Relaxed surfaces of MoTc4Si3 (I4/mcm)

Miller indices refer to the conventional cell with roughly a = 9.4 Å, c = 4.8 Å. A slab's termination, or an adsorbate's site, needn't be the most stable one. Unless it was free, the lattice is the bulk crystal's, which may come from another functional.

A (101) slab (6 Mo, 18 Si and 24 Tc atoms), relaxed in r2SCAN:
48
Lattice="7.0962 0 0 0.8223 7.0484 0 0 0 26.8529" pbc="T T F"
Tc 1.597 4.175 7.807
Si 5.532 0.731 7.941
Si 2.061 1.692 7.852
Si 3.752 5.395 7.86
Mo 6.243 5.221 7.963
Tc 4.215 2.941 8.152
Tc 1.654 6.655 8.304
Tc 6.902 2.568 8.785
Tc 3.481 0.265 9.485
Si 0.644 4.694 10.035
Mo 5.179 4.663 10.075
Si 1.27 1.093 10.177
Tc 2.593 3.214 10.202
Tc 6.101 0.008 10.334
Si 4.802 2.076 10.481
Tc 2.585 5.763 10.978
Tc 6.978 2.687 11.524
Si 4.812 6.452 11.934
Tc 2.717 1.442 12.22
Si 0.413 0.358 12.342
Mo 4.364 3.891 12.344
Tc 6.953 5.294 12.556
Si 1.75 3.748 12.754
Tc 5.232 1.162 13.143
Tc 2.687 5.886 13.71
Si 6.169 3.3 14.099
Tc 0.966 1.754 14.297
Mo 3.555 3.158 14.509
Si 7.505 6.69 14.511
Tc 5.201 5.606 14.633
Si 3.107 0.596 14.919
Tc 0.941 4.362 15.329
Tc 5.334 1.285 15.875
Si 3.116 4.972 16.372
Tc 1.818 7.04 16.519
Tc 5.325 3.835 16.651
Si 6.648 5.955 16.676
Mo 2.739 2.386 16.778
Si 7.275 2.354 16.818
Tc 4.438 6.783 17.367
Tc 1.017 4.48 18.068
Tc 6.265 0.394 18.549
Tc 3.704 4.107 18.701
Mo 1.676 1.827 18.89
Si 2.387 6.317 18.911
Si 4.166 1.654 18.993
Tc 6.321 2.874 19.046
Si 5.858 5.356 19.001

A (001) slab (10 Mo, 30 Si and 40 Tc atoms), relaxed in r2SCAN:
80
Lattice="9.4362 0 0 0 9.4362 0 0 0 26.6583" pbc="T T F"
Si 0 0 7.348
Mo 0 4.718 7.381
Si 7.742 3.068 8.381
Si 1.694 6.368 8.381
Si 3.084 1.658 8.514
Tc 0.626 2.09 8.526
Tc 8.81 7.346 8.526
Si 6.352 7.778 8.514
Tc 7.395 0.627 8.675
Tc 2.522 4.015 8.724
Tc 6.914 5.421 8.724
Tc 2.041 8.809 8.675
Tc 5.393 2.569 8.773
Tc 4.043 6.867 8.773
Mo 4.718 0 9.495
Si 4.718 4.718 9.496
Si 0 0 9.732
Mo 0 4.718 9.662
Tc 2.107 0.73 10.932
Si 6.318 1.609 10.897
Tc 8.733 2.118 10.901
Si 1.614 3.117 10.93
Si 7.822 6.319 10.93
Tc 0.703 7.319 10.901
Si 3.118 7.828 10.897
Tc 7.329 8.706 10.932
Tc 3.957 2.598 10.99
Tc 6.828 3.974 10.972
Tc 2.609 5.462 10.972
Tc 5.479 6.838 10.99
Mo 4.718 0 12.035
Si 0 0 12.123
Mo 0 4.718 12.138
Si 4.718 4.718 12.093
Tc 7.344 0.663 13.329
Si 3.099 1.616 13.329
Tc 0.655 2.075 13.329
Tc 5.396 2.602 13.329
Si 7.797 3.079 13.329
Tc 2.62 4.033 13.329
Tc 6.817 5.403 13.329
Si 1.639 6.357 13.329
Tc 4.04 6.834 13.329
Tc 8.781 7.361 13.329
Si 6.338 7.82 13.329
Tc 2.092 8.774 13.329
Si 0 0 14.535
Mo 0 4.718 14.521
Mo 4.718 0 14.623
Si 4.718 4.718 14.566
Tc 2.107 0.73 15.726
Tc 3.957 2.598 15.669
Si 1.614 3.117 15.728
Tc 6.828 3.974 15.686
Tc 2.609 5.462 15.686
Si 7.822 6.319 15.728
Tc 5.479 6.838 15.669
Tc 7.329 8.706 15.726
Si 6.318 1.609 15.761
Tc 8.733 2.118 15.758
Tc 0.703 7.319 15.758
Si 3.118 7.828 15.761
Si 0 0 16.926
Mo 0 4.718 16.997
Mo 4.718 0 17.164
Si 4.718 4.718 17.162
Tc 5.393 2.569 17.885
Tc 2.522 4.015 17.934
Tc 6.914 5.421 17.934
Tc 4.043 6.867 17.885
Tc 7.395 0.627 17.984
Tc 2.041 8.809 17.984
Si 3.084 1.658 18.144
Tc 0.626 2.09 18.132
Tc 8.81 7.346 18.132
Si 6.352 7.778 18.144
Si 7.742 3.068 18.278
Si 1.694 6.368 18.278
Si 0 0 19.31
Mo 0 4.718 19.277

A (110) slab (8 Mo, 24 Si and 32 Tc atoms), relaxed in r2SCAN:
64
Lattice="7.0962 0 0 -3.2893 9.0855 0 0 0 27.9247" pbc="T T F"
Si 6.634 1.117 7.383
Si 5.779 3.41 7.372
Si 3.098 1.127 8.292
Si 1.547 5.665 8.281
Tc 1.875 8.438 8.449
Tc 1.067 2.987 8.452
Tc 3.523 3.777 8.462
Tc -0.418 7.504 8.55
Tc 0.986 0.28 9.171
Tc -0.696 4.967 9.16
Tc 3.657 6.455 9.226
Tc 5.27 1.907 9.309
Si 4.447 4.253 10.624
Si -1.541 7.174 10.649
Si 2.857 8.663 10.637
Mo 3.548 0.018 10.706
Mo 2.718 2.254 10.686
Si 0.152 2.628 10.65
Mo 1.867 4.566 10.702
Mo 1.053 6.795 10.735
Tc 0.904 0.322 11.908
Tc 5.373 1.945 11.933
Tc -0.755 4.87 11.906
Tc 3.692 6.476 11.92
Si 3.121 1.172 12.974
Tc 0.996 2.921 13.009
Tc 3.638 3.882 13.002
Si 1.499 5.619 12.981
Tc -0.645 7.501 12.992
Tc 1.99 8.423 12.998
Si 6.68 1.129 13.964
Si -1.229 3.413 13.961
Si -2.047 5.688 13.954
Si 4.209 7.94 13.971
Tc 1.813 0.66 14.923
Tc 4.455 1.622 14.916
Tc 0.172 5.205 14.927
Tc 2.808 6.127 14.933
Si 0.663 8.009 14.944
Si 2.33 3.37 14.951
Tc 0.078 2.597 15.992
Tc 4.548 4.221 16.016
Tc -1.53 7.153 16.005
Tc 2.917 8.758 16.018
Mo 2.733 2.289 17.239
Mo 1.903 4.524 17.218
Mo 1.109 6.833 17.189
Mo 0.295 9.062 17.223
Si 1.005 0.29 17.301
Si 5.299 1.915 17.274
Si -0.694 4.966 17.288
Si 3.703 6.455 17.276
Tc 0.182 2.635 18.615
Tc -1.495 7.173 18.699
Tc 4.465 4.262 18.754
Tc 2.858 8.661 18.764
Tc 2.58 6.124 19.374
Tc 1.929 0.766 19.463
Tc 4.385 1.556 19.473
Tc 0.288 5.19 19.475
Si 2.354 3.416 19.632
Si 0.615 7.963 19.644
Si -1.183 3.426 20.542
Si -0.327 1.133 20.553

A (211) slab (8 Mo, 24 Si and 32 Tc atoms), relaxed in r2SCAN:
64
Lattice="7.0962 0 0 -2.467 9.5369 0 0 0 27.4264" pbc="T T F"
Si 3.072 4.915 7.4
Tc 0.958 3.741 7.798
Si 5.923 2.357 8.086
Si -1.07 7.076 8.073
Mo 3.364 2.007 8.177
Tc 5.245 4.798 8.569
Tc 1.163 6.15 8.753
Tc 0.163 9.153 8.853
Tc 3.508 6.725 9.226
Tc 0.844 1.648 9.317
Tc 5.188 0.262 9.47
Si -2.155 8.742 9.458
Mo 2.778 3.825 9.696
Si 0.095 4.262 10.049
Tc 5.344 2.754 10.498
Tc -0.729 6.795 10.622
Si 1.474 8.037 10.553
Si 3.096 1.544 10.682
Si 4.51 5.275 11.022
Si 6.703 0.767 11.311
Mo 1.921 5.544 11.339
Tc 3.712 7.895 11.672
Tc -0.634 9.289 11.664
Tc 1.017 2.752 11.823
Tc 4.43 0.439 12.347
Tc -0.719 4.876 12.543
Tc 3.605 3.511 12.605
Si 5.856 2.424 12.912
Mo 1.101 7.158 12.962
Si -1.495 7.438 13.15
Tc 0.128 0.439 13.739
Si 2.296 1.765 13.663
Tc 3.679 6.053 13.687
Si 1.511 4.726 13.763
Si 2.835 8.591 14.276
Si 5.047 4.068 14.515
Mo 0.239 8.87 14.465
Tc 0.202 2.981 14.821
Tc 4.526 1.616 14.883
Tc -0.623 6.052 15.079
Tc 2.79 3.74 15.603
Tc 1.974 6.739 15.763
Tc 4.724 8.133 15.754
Mo 1.886 0.948 16.087
Si 4.2 5.725 16.115
Si 6.393 1.216 16.404
Si 0.711 4.948 16.744
Tc 2.069 9.234 16.805
Tc 5.559 3.738 16.928
Si -0.134 7.991 16.873
Si 3.712 2.23 17.377
Mo 1.029 2.667 17.73
Tc -1.381 6.23 17.956
Si 3.495 7.287 17.968
Tc 2.963 4.844 18.109
Tc -2.169 9.303 18.201
Tc 1.177 6.876 18.573
Tc 2.644 0.341 18.673
Tc 5.658 1.693 18.858
Mo 0.442 4.485 19.249
Si 4.98 4.135 19.341
Si 2.41 8.953 19.353
Tc 2.849 2.751 19.628
Si 0.735 1.577 20.026

A (112) slab (10 Mo, 30 Si and 40 Tc atoms), relaxed in r2SCAN:
80
Lattice="7.0962 0 0 0 13.3447 0 0 0 26.8677" pbc="T T F"
Tc 3.523 12.392 7.664
Si 1.229 13.31 7.672
Si 4.761 1.174 8.04
Tc 6.062 12.481 8.394
Tc 7.064 1.938 8.724
Mo 4.213 10.206 8.744
Si 6.788 10.035 8.78
Mo 4.544 3.554 8.86
Tc 6.906 4.518 8.947
Si 1.964 3.381 9.061
Tc 1.697 11.351 9.279
Tc 1.723 8.716 9.486
Tc 2.682 1.044 9.564
Tc 2.557 5.666 9.752
Si 0.325 6.749 9.803
Si 3.952 7.729 9.773
Si 0.486 0.006 10.04
Si 3.959 12.352 10.112
Tc 5.296 0.981 10.514
Tc 5.18 5.718 10.486
Tc 6.085 8.603 10.824
Si 6.113 3.318 10.94
Tc 6.159 11.399 10.869
Mo 3.586 3.322 11.093
Mo 3.575 9.986 11.091
Tc 0.956 2.005 11.52
Tc 0.93 4.671 11.569
Si 0.926 9.989 11.553
Tc 1.875 12.338 11.777
Tc 1.872 7.674 11.887
Si 3.163 1.022 12.209
Si 6.707 0.01 12.315
Si 3.137 5.625 12.255
Si 6.679 6.678 12.259
Tc 4.37 7.694 12.799
Tc 4.4 12.347 12.808
Si 5.348 10.003 12.991
Tc 5.328 1.958 13.124
Tc 5.337 4.738 13.078
Mo 2.722 3.307 13.442
Mo 2.73 10.038 13.426
Tc 0.124 11.387 13.743
Tc 0.115 8.606 13.79
Si 0.103 3.341 13.876
Tc 1.052 0.998 14.06
Tc 1.081 5.651 14.069
Si 5.869 6.666 14.609
Si 2.315 7.72 14.613
Si 5.841 13.335 14.553
Si 2.288 12.323 14.659
Tc 3.58 5.671 14.98
Tc 3.576 1.007 15.091
Si 4.525 3.356 15.314
Tc 4.521 8.674 15.299
Tc 4.496 11.34 15.348
Mo 1.876 3.359 15.777
Mo 1.866 10.023 15.774
Si 6.435 10.027 15.928
Tc 6.389 1.945 15.999
Tc 6.463 4.742 16.044
Tc 0.271 7.627 16.382
Tc 0.155 12.364 16.354
Si 1.493 0.992 16.756
Si 4.965 13.339 16.827
Si 1.5 5.616 17.095
Si 5.127 6.595 17.065
Tc 2.895 7.678 17.115
Tc 2.77 12.301 17.304
Tc 3.729 4.629 17.381
Tc 3.755 1.994 17.588
Si 3.488 9.964 17.807
Tc 5.642 8.827 17.92
Mo 0.907 9.79 18.008
Mo 1.239 3.139 18.124
Si 5.76 3.31 18.088
Tc 5.484 11.407 18.144
Tc 6.485 0.864 18.474
Si 0.691 12.171 18.828
Si 4.223 0.035 19.196
Tc 1.929 0.953 19.203

A (111) slab (12 Mo, 36 Si and 48 Tc atoms), relaxed in r2SCAN:
96
Lattice="10.6011 0 0 -2.2018 10.3699 0 0 0 26.3196" pbc="T T F"
Si 7.674 1.041 7.56
Si 3.886 1.137 7.961
Si 4.757 4.836 8.061
Si -1.727 9.835 8.072
Mo -0.465 4.734 8.24
Tc 7.209 5.464 8.196
Tc 8.739 7.331 8.172
Tc 9.952 1.694 8.255
Tc 2.336 5.407 8.342
Mo 3.7 9.741 8.27
Tc 5.757 2.598 8.556
Si 1.364 3.148 8.618
Tc 0.655 9.38 8.64
Si 8.112 3.262 8.684
Tc 6.492 9.429 8.82
Tc 4.685 7.316 8.862
Si 0.38 6.952 9.053
Tc 1.911 1.055 9.771
Tc 3.503 3.088 9.809
Si 6.874 7.301 9.913
Tc 7.65 1.228 10.04
Tc 2.388 7.859 9.974
Mo 4.85 0.39 10.207
Si 10.125 0.43 10.221
Mo 9.004 5.48 10.223
Si 3.68 5.581 10.236
Tc -1.615 8.558 10.431
Tc 6.07 4.974 10.462
Tc -0.48 2.974 10.615
Si 4.57 9.214 10.635
Tc 1.2 5.035 10.66
Si 5.671 2.676 11.146
Si 0.536 9.464 11.21
Tc 4.936 7.09 11.792
Tc 6.687 9.276 11.79
Si 1.564 3.007 11.94
Tc 7.779 3.582 12
Tc 0.111 7.141 11.965
Mo 3.629 1.369 12.145
Si 8.965 1.363 12.174
Si 2.548 6.519 12.181
Mo 7.856 6.519 12.184
Tc 0.808 0.638 12.313
Tc 3.72 4.276 12.328
Tc 2.588 8.968 12.531
Tc 6.541 0.787 12.593
Si -0.79 4.919 12.691
Si 5.84 5.174 13.168
Si -1.844 8.763 13.151
Si 4.786 9.018 13.629
Tc -0.344 2.78 13.726
Tc 1.408 4.968 13.788
Tc 5.39 2.929 14.007
Tc 0.276 9.66 13.992
Si 7.834 2.204 14.146
Si 1.448 7.417 14.138
Mo 6.741 7.418 14.136
Mo 2.569 2.198 14.175
Tc 6.818 10.355 14.319
Si 4.633 0.56 14.38
Tc 3.884 6.796 14.354
Tc 7.909 4.661 14.529
Tc -0.941 6.847 14.527
Si 3.46 4.473 15.11
Si 0.526 0.891 15.173
Tc 6.678 0.593 15.705
Si -0.574 4.723 15.684
Tc 2.796 8.902 15.66
Tc 5.611 5.379 15.889
Tc 8.527 8.963 15.857
Si 6.673 3.137 16.098
Mo 1.348 3.176 16.113
Si 0.315 8.356 16.083
Mo 5.593 8.456 16.097
Tc 9.149 2.338 16.28
Tc 1.608 6.078 16.346
Si 7.723 6.635 16.407
Tc 2.695 0.479 16.511
Tc 4.286 2.512 16.548
Si 3.615 6.984 17.267
Tc 8.105 4.508 17.5
Tc -0.689 6.62 17.457
Si 8.686 0.305 17.635
Si 4.834 0.419 17.701
Tc 3.34 4.557 17.679
Tc 0.441 0.969 17.763
Mo 0.296 4.195 18.049
Tc 1.66 8.529 17.978
Tc 6.846 1.873 18.064
Tc 5.857 6.605 18.147
Tc 7.387 8.473 18.124
Mo 4.461 9.203 18.08
Si 5.722 4.102 18.247
Si -0.762 9.101 18.259
Si 2.311 2.43 18.359
Si 9.124 2.526 18.76

A (321) slab (10 Mo, 30 Si and 40 Tc atoms), relaxed in r2SCAN:
80
Lattice="7.0962 0 0 2.9845 13.1719 0 0 0 25.4796" pbc="T T F"
Si 3.095 4.069 7.403
Si 6.004 6.22 7.522
Si 4.804 13.115 7.693
Tc 7.315 8.302 7.812
Mo 7.477 12.721 7.796
Tc 1.004 2.864 7.939
Tc 5.528 10.683 8.004
Tc 2.777 9.275 8.285
Tc 8.215 5.429 8.405
Si 4.974 8.244 8.352
Si 6.098 1.56 8.498
Mo 3.562 1.611 8.595
Tc 5.267 4.12 8.554
Tc 2.781 12.027 8.578
Tc 3.567 6.217 8.717
Si 7.838 10.505 8.749
Si 8.61 7.768 9.657
Mo 2.766 3.541 9.911
Si 4.23 10.203 9.904
Tc 0.984 1.267 10.028
Tc 6.334 6.653 10.038
Tc 5.658 12.375 9.978
Si 7.201 3.932 10.052
Tc 6.47 9.274 10.407
Tc 8.183 13.132 10.421
Si 4.484 5.284 10.8
Tc 3.693 7.962 10.818
Tc 5.337 2.586 10.858
Tc 9 10.155 10.916
Mo 1.872 5.563 11.01
Si 3.35 12.196 10.986
Si 3.13 1.495 11.298
Si 6.945 11.683 11.925
Si 6.711 0.971 12.183
Tc 0.993 3.031 12.204
Mo 8.211 7.552 12.205
Tc 6.355 5.226 12.35
Si 5.613 7.849 12.339
Tc 4.72 10.514 12.317
Tc 3.605 3.887 12.718
Tc 1.847 0.029 12.762
Si 2.823 9.24 13.141
Tc 9.178 11.863 13.13
Tc 3.716 6.575 13.163
Tc 4.458 0.885 13.275
Si 5.836 2.946 13.297
Mo 7.322 9.537 13.275
Si 1.491 5.405 13.555
Si 2.321 2.422 14.182
Si 5.086 4.893 14.494
Mo 6.564 11.526 14.47
Tc 7.211 1.331 14.622
Tc 6.532 6.934 14.563
Tc 4.743 9.127 14.662
Si 3.952 11.804 14.68
Tc 7.349 3.957 15.058
Tc 1.966 7.815 15.073
Tc 9.198 10.436 15.442
Si 8.332 13.157 15.427
Tc 4.468 2.649 15.452
Tc 2.778 4.714 15.502
Mo 2.685 0.376 15.569
Si 4.206 6.886 15.575
Si 6.923 9.32 15.823
Si 7.694 6.584 16.731
Tc 4.869 10.871 16.763
Mo 1.89 2.306 16.885
Tc 5.655 5.062 16.902
Tc 3.169 12.969 16.925
Si 6.45 2.357 16.981
Si 3.462 8.845 17.127
Tc 7.318 11.66 17.075
Tc 5.659 7.814 17.195
Tc 4.448 1.053 17.541
Tc 2.908 6.405 17.475
Mo 8.055 4.368 17.684
Tc 8.217 8.786 17.667
Si 3.633 3.973 17.786
Si 9.528 10.869 17.958
Si 5.341 13.02 18.076
